Relaxed structures from a DFT study of P on Si's site next to a vacancy of O in SiO2 (P3221)

They can include metastable forms and reference structures, such as a clean host or a free molecule. Learned potentials proposed many of the starting structures, and made any amorphous part.

A periodic cell (O95PSi47, net moment 1 μB), relaxed in HSE06:
143
Lattice="-12.2981 4.2602 0 -2.4596 -12.7805 0 7.3788 4.2602 10.8321" pbc="T T T"
Si -6.046 -10.509 0.008
P -13.811 -6.541 0.056
O -4.586 -10.251 0.624
O -9.553 -1.773 0.644
O -4.629 -1.741 0.641
O -7.066 2.518 0.636
O -2.224 -6.03 0.677
O -11.99 2.509 0.651
O -7.28 -6.072 0.798
O -12.487 -6.199 0.876
O -9.862 -6.709 0.95
O -4.735 -6.748 1.08
O -12.038 -2.488 1.112
O -7.09 -2.514 1.143
O -2.159 -2.511 1.109
O -9.524 1.788 1.153
O -4.605 1.774 1.16
Si -3.491 -10.651 1.77
Si -11.201 -6.545 1.811
Si -6.135 -6.523 1.835
Si -1.176 -6.512 1.801
Si -8.541 -2.274 1.795
Si -3.59 -2.22 1.779
Si -10.978 2.004 1.804
Si -6.064 2.009 1.796
O -9.084 -3.649 2.435
O -11.482 0.609 2.427
O -6.6 0.632 2.437
O -1.533 0.698 2.397
O -6.557 -7.908 2.532
O -1.672 -7.882 2.474
O -4.117 -3.583 2.452
O -11.468 -7.94 2.56
O -11.023 -5.36 2.887
O -1.079 -5.38 2.943
O -3.444 -1.065 2.891
O -3.634 -9.566 2.996
O -5.974 -5.378 2.956
O -8.448 -1.156 2.953
O 1.389 -1.158 2.987
O -6.003 3.123 2.959
Si -2.492 0.068 3.533
Si -7.535 -8.538 3.646
Si -2.626 -8.485 3.626
Si -10.051 -4.268 3.567
Si -0.134 -4.251 3.585
Si -5.05 -4.227 3.593
Si -7.523 -0.007 3.596
Si -9.974 4.211 3.687
O -10.967 -3.12 4.225
O -6.009 -3.102 4.227
O -1.055 -3.09 4.207
O -3.455 1.175 4.206
O -8.479 -7.391 4.263
O -3.515 -7.317 4.278
O -8.476 1.11 4.255
O 1.388 1.109 4.298
O -9.135 -4.916 4.725
O -1.582 -0.575 4.702
O -1.689 -9.152 4.758
O 0.777 -4.878 4.758
O -4.111 -4.821 4.761
O -6.583 -0.613 4.76
O -4.199 3.608 4.835
O -9.058 3.578 4.852
Si -8.566 -6.257 5.405
Si 1.282 -6.267 5.392
Si -3.605 -6.195 5.425
Si -6.075 -2 5.399
Si -1.111 -1.964 5.359
Si -3.605 2.231 5.413
Si 1.3 2.265 5.422
Si -8.534 2.181 5.46
O -9.552 -1.786 6.02
O 0.34 -1.766 6.026
O -7.116 -5.975 6.05
O -2.16 -5.968 6.092
O -4.626 -1.775 6.055
O -7.079 2.354 6.119
O -2.168 2.536 6.069
O 2.755 2.528 6.058
O -7.092 -2.51 6.54
O -2.133 -2.438 6.509
O 0.288 -6.753 6.565
O -4.637 -6.683 6.561
O 2.755 -2.581 6.611
O -4.596 1.651 6.554
O 0.299 1.788 6.591
O -7.092 6.029 6.58
Si -1.158 -6.513 7.23
Si -6.09 -6.448 7.204
Si -8.546 -2.27 7.18
Si -3.579 -2.255 7.182
Si 1.296 -2.279 7.219
Si -1.161 2.03 7.218
Si 3.752 2.019 7.219
Si -6.023 1.915 7.259
O -1.686 -7.902 7.848
O -4.018 -3.677 7.807
O -9.061 -3.64 7.845
O -1.687 0.642 7.832
O 3.223 0.635 7.843
O 0.738 -3.638 7.868
O -4.113 4.945 7.858
O -6.484 0.566 8.022
O 3.828 -5.396 8.323
O -5.929 3.111 8.337
O -1.077 -5.43 8.42
O -6.003 -5.31 8.351
O -3.515 -1.153 8.356
O 1.368 -1.144 8.363
O -1.1 3.134 8.391
O 3.829 3.128 8.387
Si 2.318 -8.516 9.02
Si -0.16 -4.268 9.048
Si -4.993 -4.217 8.972
Si -2.602 0.007 8.992
Si 2.307 -0.004 9.003
Si -5.029 4.268 8.997
Si -0.15 4.268 9.023
Si -7.528 -0.077 9.073
O -5.804 -2.931 9.526
O 1.401 -7.375 9.683
O 3.856 -3.176 9.7
O -1.106 -3.139 9.688
O -3.549 1.125 9.661
O 1.384 1.127 9.677
O -5.975 5.387 9.659
O -1.07 5.42 9.667
O -1.638 -0.599 10.131
O 3.26 -0.648 10.13
O -4.141 -4.865 10.177
O 0.796 -4.873 10.195
O -4.093 3.643 10.15
O 0.781 3.632 10.176
O 5.738 3.633 10.151
O -6.741 -0.826 10.293
Si -1.273 -2.005 10.819
Si 3.727 -2.023 10.819
Si -3.619 2.255 10.81
Si 1.301 2.255 10.826
Si 6.245 2.254 10.808
Si -1.143 6.54 10.823

A periodic cell (O95PSi47, charge +1), relaxed in HSE06:
143
Lattice="-12.2981 4.2602 0 -2.4596 -12.7805 0 7.3788 4.2602 10.8321" pbc="T T T"
Si -10.979 -1.959 0.003
Si -6.037 -2.044 0.017
Si -1.151 -2.009 0.014
Si -8.542 2.246 0.011
Si -3.531 -6.372 0.1
O -4.71 -10.221 0.628
O -12.237 -5.866 0.572
O -7.201 -6.084 0.709
O -9.525 -1.754 0.651
O -4.61 -1.69 0.67
O -12.002 2.506 0.675
O -7.112 2.541 0.678
O -2.25 -10.895 0.893
O -2.205 -5.87 0.853
O -9.766 -6.661 1.018
O -4.691 -6.773 1.132
O -12.02 -2.437 1.141
O -4.672 1.746 1.128
O -7.066 -2.495 1.174
O -2.163 -2.51 1.159
O -9.55 1.738 1.156
Si -3.675 -10.724 1.731
Si -6.126 -6.539 1.819
Si -11.154 -6.398 1.758
Si -8.523 -2.261 1.809
Si -3.608 -2.233 1.806
Si -10.989 1.995 1.825
Si -6.104 1.998 1.815
Si -1.124 -6.461 1.892
O -11.656 -7.767 2.42
O -9.057 -3.642 2.441
O -4.159 -3.614 2.42
O -6.623 0.615 2.449
O -1.63 0.653 2.384
O -6.587 -7.922 2.501
O -1.634 -7.886 2.45
O 0.788 -3.637 2.481
O -3.473 -9.65 2.892
O -6.02 -5.393 2.944
O -11.057 -5.244 2.869
O -8.466 -1.16 2.985
O -3.501 -1.115 2.961
O 1.422 -1.15 2.985
O -6.011 3.101 2.984
O -0.993 -5.438 3.118
Si -7.552 -8.534 3.637
Si -2.571 -8.519 3.603
Si -5.071 -4.26 3.579
Si -10.035 -4.207 3.59
Si -7.536 -0.015 3.621
Si -2.571 0.044 3.567
Si -9.959 4.256 3.641
Si -0.104 -4.227 3.688
O -8.504 -7.387 4.241
O -3.54 -7.413 4.248
O -5.996 -3.128 4.249
O -3.51 1.193 4.192
O -1.089 -3.095 4.266
O -10.868 -3.017 4.279
O -8.472 1.112 4.28
O 1.385 1.073 4.354
O -1.653 -9.176 4.746
O -9.165 -4.925 4.736
O -4.116 -4.892 4.713
O -1.641 -0.563 4.731
O -8.931 3.623 4.724
O -6.598 -0.632 4.781
O -4.208 3.631 4.834
O 0.851 -4.785 4.864
Si -8.584 -6.269 5.399
Si -3.625 -6.267 5.385
Si -6.076 -2.017 5.407
Si -1.161 -1.947 5.395
Si -8.521 2.224 5.443
Si -3.625 2.248 5.41
Si 1.333 -6.196 5.477
Si 1.308 2.249 5.454
O -7.128 -5.985 6.029
O -2.177 -6.038 6.04
O 0.293 -1.717 6.029
O -2.165 2.528 6.022
O -4.637 -1.753 6.076
O 2.76 2.51 6.091
O -9.537 -1.705 6.196
O -7.096 2.301 6.197
O -4.658 -6.715 6.541
O 0.29 -6.732 6.583
O -7.075 -2.544 6.562
O 2.717 -2.472 6.575
O -2.162 -2.416 6.57
O -4.591 1.671 6.574
O 0.29 1.804 6.618
O -7.09 5.999 6.583
Si -6.112 -6.472 7.181
Si -1.178 -6.52 7.207
Si -3.611 -2.212 7.224
Si 1.255 -2.246 7.2
Si -1.186 2.041 7.205
Si 3.759 1.979 7.24
Si -8.497 -2.305 7.266
Si -6.004 1.902 7.312
O 0.723 -3.624 7.842
O -1.728 0.66 7.826
O -1.679 -7.907 7.85
O -9.045 -3.681 7.881
O -4.101 -3.6 7.89
O 3.233 0.589 7.853
O -4.152 4.939 7.855
O -6.364 0.519 8.122
O -6.029 -5.325 8.332
O -1.152 -5.388 8.358
O -3.573 -1.11 8.404
O 1.308 -1.136 8.365
O -5.927 3.084 8.402
O 3.844 3.077 8.418
O -1.147 3.158 8.363
O 4.024 -5.524 8.505
Si 2.307 -8.548 9.044
Si -5.036 -4.266 9.002
Si -0.218 -4.247 8.996
Si 2.36 -0.109 9.012
Si -2.617 0.043 9.012
Si -0.145 4.239 9.009
Si -5.041 4.279 9.025
Si -7.27 -0.236 9.208
O 1.373 -7.388 9.656
O -5.969 -3.06 9.67
O -1.151 -3.112 9.654
O -3.56 1.156 9.695
O -5.995 5.395 9.683
O -1.037 5.392 9.693
O 1.521 0.987 9.827
O 3.371 -0.944 9.952
O 0.716 -4.885 10.146
O 4.247 -3.484 10.147
O -1.639 -0.573 10.134
O 0.799 3.531 10.102
O -4.179 -4.899 10.193
O 5.714 3.641 10.209
O -4.076 3.687 10.174
P -6.181 -1.875 10.64
Si 1.23 -6.26 10.796
Si -1.232 -1.98 10.797

A periodic cell (O95PSi47, charge +2, net moment 1 μB), relaxed in HSE06:
143
Lattice="-12.2981 4.2602 0 -2.4596 -12.7805 0 7.3788 4.2602 10.8321" pbc="T T T"
Si -5.996 -2.062 0.001
Si -10.96 -2.016 0.017
Si -1.101 -2.012 0.043
Si -8.484 2.238 0.006
O -2.151 -6.202 0.405
O -4.586 -10.298 0.59
O -11.979 -5.974 0.631
O -7.048 -6.047 0.614
O -4.476 -1.931 0.611
O -9.489 -1.798 0.635
O -11.968 2.723 0.56
O -7.071 2.489 0.719
O -2.128 -11.007 1.147
O -9.515 -6.737 1.144
O -9.56 1.74 1.114
O -4.593 -6.776 1.151
O -6.994 -2.454 1.208
O -11.983 -2.399 1.214
O -4.587 1.806 1.18
O -1.927 -2.646 1.477
Si -1.213 -6.477 1.679
Si -10.977 2.144 1.718
Si -3.581 -10.731 1.776
Si -10.968 -6.481 1.777
Si -6.051 -6.52 1.789
Si -8.472 -2.212 1.81
Si -3.6 -2.254 1.904
Si -6.031 2.022 1.859
O 0.518 -3.428 2.25
O -6.575 -7.869 2.484
O -11.484 -7.841 2.454
O -1.644 -7.756 2.533
O -8.991 -3.565 2.526
O -6.489 0.625 2.525
O -1.639 0.692 2.473
O -1.383 -5.151 2.623
O -4.016 -3.626 2.591
Si -1.003 -3.618 2.693
O -3.517 -9.572 2.889
O -5.969 -5.358 2.91
O -10.89 -5.338 2.929
O -8.455 -1.063 2.938
O 1.413 -1.079 2.926
O -3.507 -1.037 2.919
O -5.977 3.15 3.006
Si -7.52 -8.473 3.642
Si -2.617 -8.459 3.612
Si -9.924 -4.27 3.605
Si -7.503 0.038 3.631
Si -2.604 0.121 3.623
Si -9.967 4.324 3.604
Si -5.072 -4.266 3.656
O -1.353 -2.99 4.099
O -6.004 -3.087 4.219
O -8.441 1.2 4.225
O -3.558 1.241 4.25
O 1.362 1.185 4.224
O -3.598 -7.366 4.269
O -8.474 -7.323 4.254
O -10.941 -3.117 4.305
O -1.7 -9.105 4.771
O -9.082 -4.848 4.835
O -6.688 -0.646 4.848
O -1.713 -0.523 4.803
O -9.064 3.689 4.775
O -4.152 3.718 4.837
O -4.205 -4.891 4.855
Si -6.11 -2.027 5.429
Si -1.245 -1.956 5.359
Si -8.543 2.301 5.401
Si 1.272 2.283 5.399
P 1.33 -6.406 5.488
Si -8.548 -6.253 5.452
Si -3.67 -6.284 5.455
Si -3.638 2.324 5.455
O 0.257 -1.885 5.915
O 2.735 2.527 6.037
O -2.184 -6.052 6.062
O -7.094 -5.997 6.089
O -9.602 -2.041 6.148
O -4.679 -1.767 6.103
O -7.113 2.542 6.09
O -2.188 2.551 6.115
O 0.274 -6.824 6.512
O -7.111 -2.655 6.543
O -2.204 -2.496 6.524
O 2.718 -2.512 6.508
O 0.272 1.76 6.548
O -4.642 -6.791 6.631
O -4.653 1.78 6.583
O -7.106 6.039 6.601
Si 1.254 -2.279 7.128
Si -1.218 -6.539 7.234
Si -3.636 -2.268 7.23
Si -6.108 2.007 7.231
Si -1.165 2.004 7.236
Si 3.713 1.992 7.201
Si -6.102 -6.512 7.254
Si -8.477 -2.453 7.329
O 0.767 -3.665 7.795
O -6.644 0.617 7.843
O 3.19 0.609 7.823
O -1.625 -7.943 7.864
O -4.114 -3.668 7.862
O -1.709 0.627 7.86
O -4.216 4.914 7.898
O 3.308 -8.051 8.042
O 3.855 -5.494 8.344
O 1.284 -1.131 8.26
O -6.009 -5.399 8.415
O -1.039 -5.429 8.361
O -3.537 -1.164 8.395
O -6.026 3.1 8.421
O -1.02 3.081 8.432
O 3.75 3.105 8.376
Si -5.035 -4.276 9.036
Si -0.127 -4.257 9.002
Si 2.258 -0.054 8.959
Si -7.554 -0.047 8.991
Si -2.608 -0.014 9.035
Si 2.214 -8.598 9.112
Si -5.073 4.217 9.06
Si -0.065 4.205 9.06
O 3.69 -3.257 9.597
O -1.073 -3.133 9.646
O 1.336 -7.381 9.669
O -5.959 -3.123 9.675
O -3.555 1.092 9.727
O 1.367 1.069 9.693
O -0.974 5.359 9.709
O -6.007 5.314 9.828
O 3.202 -0.729 10.078
O -4.088 -4.915 10.175
O 0.815 -4.872 10.153
O -6.606 -0.631 10.155
O -1.635 -0.625 10.166
O -4.077 3.619 10.171
O 0.93 3.598 10.182
O 5.421 3.487 10.378
Si 3.707 -2.11 10.725
Si 1.314 -6.243 10.827
Si -6.048 -1.988 10.816
Si -1.128 -2.008 10.806

A periodic cell (O95PSi47, charge +3), relaxed in HSE06:
143
Lattice="-12.2981 4.2602 0 -2.4596 -12.7805 0 7.3788 4.2602 10.8321" pbc="T T T"
Si -6.076 -10.496 0.007
Si -1.086 -2.013 0.032
Si -8.5 2.226 0.026
O -2.175 -6.106 0.433
O -4.598 -10.281 0.601
O -7.045 -6.056 0.593
O -11.955 -6.036 0.613
O -4.47 -1.967 0.598
O -9.479 -1.79 0.63
O -11.979 2.742 0.582
O -7.098 2.469 0.753
O -2.13 -11.018 1.133
O -9.494 -6.802 1.126
O -9.59 1.734 1.149
O -4.593 -6.746 1.162
O -6.977 -2.452 1.193
O -11.982 -2.334 1.196
O -4.599 1.793 1.184
Si -1.203 -6.441 1.647
O -1.888 -2.691 1.552
Si -10.973 2.217 1.736
Si -3.571 -10.699 1.768
Si -10.947 -6.548 1.754
Si -6.065 -6.522 1.783
Si -8.457 -2.232 1.796
Si -3.673 -2.253 1.938
Si -6.038 2.004 1.879
O 0.445 -3.378 2.282
O -11.48 -7.899 2.446
O -8.957 -3.624 2.449
O -6.572 -7.877 2.478
O -1.629 0.737 2.498
O -1.635 -7.628 2.596
O -1.35 -5.023 2.597
O -4.046 -3.621 2.635
O -6.481 0.603 2.551
P -1.011 -3.564 2.669
O -3.471 -9.515 2.85
O -10.872 -5.397 2.891
O -6.016 -5.352 2.901
O -8.444 -1.103 2.945
O -3.49 -1.02 2.902
O 1.376 -1.063 2.977
O -5.974 3.138 3.019
Si -9.919 -4.296 3.524
Si -7.516 -8.478 3.64
Si -2.616 -8.41 3.627
Si -7.508 0.01 3.646
Si -2.598 0.143 3.622
Si -9.952 4.331 3.636
Si -5.141 -4.269 3.676
O -1.349 -3.022 4.025
O -8.467 -7.317 4.243
O -10.916 -3.122 4.172
O -6.064 -3.079 4.224
O -8.457 1.181 4.213
O 1.408 1.218 4.246
O -3.622 -7.348 4.287
O -3.557 1.224 4.29
O -1.691 -9.07 4.767
O -9.128 -4.843 4.817
O -1.685 -0.562 4.759
O -9.067 3.667 4.797
O -4.145 3.717 4.836
O -4.283 -4.89 4.877
O -6.716 -0.655 4.89
Si -8.565 -6.244 5.433
Si -1.233 -1.961 5.367
Si -8.537 2.271 5.403
Si 1.284 2.326 5.411
Si -3.734 -6.277 5.479
Si -6.115 -2.033 5.457
Si -3.634 2.333 5.476
Si 1.428 -6.872 5.645
O 0.275 -1.966 5.868
O -7.125 -5.952 6.085
O -2.277 -5.989 6.108
O -4.647 -1.787 6.062
O -7.106 2.508 6.089
O -2.178 2.555 6.122
O 2.739 2.611 6.06
O -9.534 -2.129 6.26
O 0.143 -6.723 6.47
O -2.208 -2.553 6.473
O 2.729 -2.55 6.512
O -4.703 -6.818 6.637
O -7.03 -2.671 6.633
O -4.641 1.799 6.615
O 0.283 1.788 6.551
O -7.12 6.039 6.583
Si 1.264 -2.323 7.121
Si -3.634 -2.294 7.212
Si -6.108 1.991 7.243
Si -1.158 2.005 7.245
Si 3.713 2.008 7.202
Si -6.153 -6.499 7.252
Si -1.291 -6.508 7.251
Si -8.402 -2.485 7.418
O 0.762 -3.694 7.794
O 3.165 0.625 7.796
O -1.694 -7.926 7.859
O -4.113 -3.684 7.863
O -6.625 0.595 7.857
O -1.69 0.613 7.852
O -4.3 4.931 7.872
O -8.904 -3.829 8.148
O 1.267 -1.134 8.211
O 3.906 -5.525 8.433
O -6.032 -5.406 8.43
O -1.09 -5.427 8.403
O -3.507 -1.179 8.361
O -6.057 3.08 8.444
O 3.782 3.114 8.385
O -1.034 3.059 8.462
Si 2.232 -0.055 8.922
Si -5.046 -4.283 9.035
Si -0.144 -4.265 9.004
Si -7.516 -0.05 9.029
Si -2.599 -0.024 9.024
Si -5.092 4.201 9.05
Si -0.087 4.201 9.072
Si 2.23 -8.6 9.156
O 3.73 -3.253 9.627
O -1.075 -3.11 9.608
O 1.348 -7.377 9.68
O -5.971 -3.119 9.656
O -3.552 1.086 9.716
O 1.347 1.068 9.663
O -1.008 5.329 9.753
O -6.014 5.289 9.866
O 3.175 -0.728 10.044
O -4.055 3.628 10.138
O -4.122 -4.933 10.193
O 0.792 -4.87 10.166
O -6.553 -0.599 10.201
O -1.653 -0.628 10.181
O 0.949 3.602 10.166
O 5.372 3.457 10.457
Si 3.69 -2.085 10.724
Si -6.035 -1.997 10.813
Si -1.128 -2.018 10.793
Si 1.379 2.192 10.805
Si -3.557 2.255 10.817

A periodic cell (O95PSi47, charge -1), relaxed in HSE06:
143
Lattice="-12.2981 4.2602 0 -2.4596 -12.7805 0 7.3788 4.2602 10.8321" pbc="T T T"
Si -11.021 -2.019 0.044
Si -6.002 -1.911 0.004
Si -8.529 2.199 0.006
Si -6.062 -10.519 0.059
Si -3.432 -6.212 0.251
O -12.038 -6.06 0.549
O -7.085 -6.097 0.571
O -7.071 2.497 0.616
O -4.608 -10.252 0.693
O -9.565 -1.741 0.677
O -4.602 -1.594 0.721
O -12.007 2.339 0.692
O -9.565 -6.8 1.05
O -7.061 -2.341 1.127
O -2.171 -11.027 1.187
O -4.618 -6.736 1.22
O -2.124 -5.929 1.164
O -12.006 -2.561 1.176
O -2.203 -2.431 1.154
O -9.526 1.678 1.166
O -4.604 1.839 1.248
Si -11.001 -6.493 1.709
Si -3.618 -10.79 1.847
Si -6.105 -6.517 1.777
Si -8.51 -2.212 1.8
Si -3.635 -2.216 1.846
Si -6.092 2.043 1.808
Si -10.966 1.94 1.86
Si -0.994 -6.641 2.149
O -1.636 -8.126 2.412
O -11.497 -7.839 2.431
O -8.881 -3.664 2.386
O -4.245 -3.582 2.441
O -1.695 0.593 2.442
O -6.622 0.656 2.409
O -6.608 -7.889 2.457
O 0.882 -3.639 2.702
O -10.871 -5.33 2.807
O -6.139 -5.34 2.879
O 1.412 -1.081 2.889
O -8.465 -1.105 2.979
O -6.076 3.169 2.96
O -3.563 -9.727 3.059
O -3.512 -1.185 3.074
Si -9.927 -4.213 3.494
Si -2.577 -8.581 3.633
Si -7.544 -8.521 3.608
O -0.604 -6.009 3.556
Si -5.208 -4.225 3.572
Si -7.512 0.035 3.6
Si -9.962 4.296 3.576
Si -2.527 -0.06 3.66
O -10.793 -2.995 3.987
O -3.44 -7.349 4.21
O -8.442 -7.377 4.282
O -6.144 -3.117 4.264
O 1.391 1.148 4.252
O -8.407 1.173 4.293
P 0.911 -3.73 4.366
O -3.439 1.047 4.385
O -9.127 -4.891 4.72
O -4.313 -4.918 4.709
O -0.661 -3.307 4.699
O -1.498 -0.736 4.694
O -6.503 -0.565 4.693
O -4.148 3.565 4.717
O -9.022 3.673 4.724
O -1.702 -9.176 4.85
Si 0.795 -6.029 4.79
Si -3.755 -6.272 5.365
Si -8.594 -6.234 5.406
Si -6.256 -1.984 5.415
Si -3.608 2.242 5.449
Si -8.521 2.316 5.425
Si 1.281 2.215 5.455
Si -1.059 -2.004 5.588
O 2.278 -5.834 5.94
O -0.08 -6.628 6.048
O -7.186 -5.942 6.121
O -7.055 2.564 6.054
O -2.18 2.574 6.109
O -4.847 -1.868 6.182
O 2.701 2.435 6.163
O -2.518 -5.837 6.27
O -4.825 -6.942 6.373
O -7.47 -2.298 6.404
O -2.289 -2.438 6.532
O 0.222 -1.53 6.452
O 2.804 -2.327 6.648
O 0.247 1.672 6.564
O -4.63 1.775 6.606
O -7.127 6.015 6.554
Si -8.952 -2.002 7.036
Si -1.272 -6.448 7.073
Si -6.157 -6.582 7.182
Si -3.716 -2.267 7.247
Si -6.099 2.006 7.227
Si -1.176 1.998 7.229
Si 3.764 1.988 7.285
Si 1.38 -2.172 7.378
O -1.691 -7.863 7.752
O 3.031 -7.662 7.836
O -6.656 0.626 7.824
O -1.759 0.633 7.84
O -4.239 4.84 7.85
O 0.888 -3.615 7.891
O -4.124 -3.652 7.95
O 3.345 0.601 7.986
O 3.58 -5.146 8.241
O -0.934 -5.449 8.293
O -5.92 -5.514 8.358
O -3.624 -1.119 8.376
O -6.043 3.069 8.438
O -1.022 3.096 8.394
O 3.87 3.132 8.411
O 1.576 -1.207 8.654
Si 2.328 -8.471 9.026
Si -0.074 -4.294 8.986
Si -7.607 0.019 8.987
Si -2.652 -0.01 9.015
Si -0.086 4.278 8.956
Si -5.068 -4.345 9.05
Si -5.114 4.223 9.057
Si 2.501 -0.018 9.215
O -1.072 -3.18 9.594
O -6.079 -3.299 9.72
O -3.542 1.126 9.714
O -6.052 5.358 9.698
O -1.043 5.369 9.657
O 1.364 -7.461 9.83
O 1.536 1.129 9.801
O 4.09 -3.04 9.888
O -6.685 -0.818 10.006
O -1.663 -0.671 10.102
O 5.826 3.634 10.089
O 0.913 3.68 10.067
O -4.145 -4.944 10.222
O 0.811 -4.906 10.187
O -4.157 3.616 10.205
O 3.485 -0.563 10.374
Si -1.155 -2.055 10.745
Si -6.131 -2.093 10.788
Si 6.219 2.247 10.83

A periodic cell (O95PSi47, charge +2, net moment 1 μB), relaxed in HSE06:
143
Lattice="-12.2981 4.2602 0 -2.4596 -12.7805 0 7.3788 4.2602 10.8321" pbc="T T T"
Si -1.112 -2.019 0.038
O -2.163 -6.11 0.458
O -4.598 -10.284 0.606
O -11.938 -6.042 0.621
O -7.033 -6.045 0.574
O -4.471 -1.987 0.625
O -9.484 -1.74 0.585
O -11.987 2.715 0.565
O -7.1 2.455 0.761
O -2.124 -10.996 1.146
O -9.475 -6.781 1.148
O -7 -2.439 1.136
O -9.594 1.693 1.081
O -4.588 -6.746 1.165
O -11.972 -2.328 1.205
O -4.593 1.766 1.168
O -1.888 -2.705 1.569
Si -1.188 -6.449 1.672
Si -10.96 2.185 1.699
Si -3.57 -10.686 1.775
Si -10.929 -6.526 1.778
Si -6.066 -6.513 1.772
Si -8.478 -2.22 1.756
Si -6.027 1.984 1.87
Si -3.67 -2.267 1.96
O 0.452 -3.396 2.271
O -11.448 -7.9 2.444
O -9.014 -3.604 2.372
O -6.571 -7.868 2.468
O -1.62 0.75 2.512
O -1.622 -7.648 2.602
O -1.348 -5.033 2.617
O -6.463 0.587 2.55
O -4.042 -3.623 2.68
P -0.997 -3.578 2.681
O -3.486 -9.496 2.852
O -10.876 -5.383 2.908
O -6.03 -5.335 2.878
O -8.434 -1.095 2.904
O 1.416 -1.087 2.932
O -3.474 -1.022 2.907
O -5.95 3.119 3.005
Si -9.939 -4.235 3.527
Si -7.505 -8.49 3.629
Si -2.608 -8.412 3.64
Si -7.514 0.003 3.633
Si -2.584 0.137 3.631
Si -9.937 4.316 3.61
Si -5.174 -4.266 3.69
O -1.327 -3.024 4.033
O -10.868 -3.111 4.233
O -6.091 -3.064 4.218
O -8.453 1.194 4.177
O 1.397 1.193 4.197
O -8.465 -7.363 4.254
O -3.589 -7.331 4.302
O -3.551 1.203 4.312
O -9.002 -4.85 4.692
O -1.707 -9.111 4.772
O -1.663 -0.568 4.759
O -9.074 3.659 4.791
O -4.118 3.704 4.813
O -4.368 -4.913 4.908
O -6.73 -0.647 4.888
Si -8.546 -6.225 5.388
Si -1.222 -1.968 5.376
Si -8.539 2.259 5.387
Si 1.271 2.275 5.388
Si -3.769 -6.282 5.509
Si -6.147 -2.03 5.465
Si -3.63 2.329 5.481
Si 1.407 -7.232 5.862
O 0.28 -1.968 5.887
O -4.663 -1.786 6.049
O -7.114 -5.955 6.069
O -7.104 2.492 6.07
O 2.705 2.527 6.067
O -2.18 2.559 6.131
O -2.38 -5.91 6.196
O 0.087 -6.426 6.303
O -9.587 -2.108 6.319
O 2.739 -2.562 6.502
O -2.219 -2.542 6.47
O 0.258 1.705 6.5
O -7.112 6.092 6.542
O -4.745 -6.895 6.627
O -7.043 -2.655 6.648
O -4.643 1.815 6.623
Si 1.283 -2.327 7.128
Si -6.174 -6.513 7.248
Si -1.241 -6.427 7.198
Si -3.65 -2.283 7.201
Si -6.121 1.983 7.238
Si -1.143 2.003 7.235
Si 3.733 2.017 7.196
Si -8.453 -2.476 7.402
O -1.592 -7.882 7.809
O 0.778 -3.665 7.844
O 3.249 0.609 7.808
O -4.127 -3.666 7.863
O -6.622 0.584 7.851
O -1.701 0.638 7.874
O -4.36 4.938 7.876
O -8.844 -3.841 8.197
O 1.309 -1.115 8.193
O -3.518 -1.161 8.347
O -6.017 -5.42 8.422
O -1.099 -5.408 8.433
O -6.097 3.073 8.441
O -0.94 3.085 8.41
O 3.798 3.085 8.412
O 3.927 -5.548 8.472
Si 2.283 -0.051 8.913
Si -5.045 -4.289 9.033
Si -0.145 -4.259 9.023
Si -7.502 -0.069 9.033
Si -2.614 -0.015 9.03
Si 0.01 4.236 9.007
Si 2.247 -8.6 9.144
Si -5.142 4.2 9.051
O 3.759 -3.258 9.641
O -1.083 -3.103 9.625
O 1.392 1.079 9.638
O 1.361 -7.372 9.663
O -5.963 -3.14 9.686
O -3.573 1.09 9.72
O -0.939 5.337 9.701
O -6.065 5.28 9.874
O 3.195 -0.734 10.057
O -4.097 3.63 10.13
O 1.016 3.619 10.125
O -4.105 -4.944 10.176
O 0.788 -4.864 10.192
O -6.515 -0.597 10.201
O -1.667 -0.623 10.18
O 5.353 3.458 10.479
Si 3.709 -2.091 10.735
Si 1.308 -6.243 10.828
Si -6.019 -1.998 10.823
Si -1.128 -2.005 10.8
Si 1.396 2.202 10.782
Si -3.57 2.268 10.814
Si -1.1 6.469 10.822
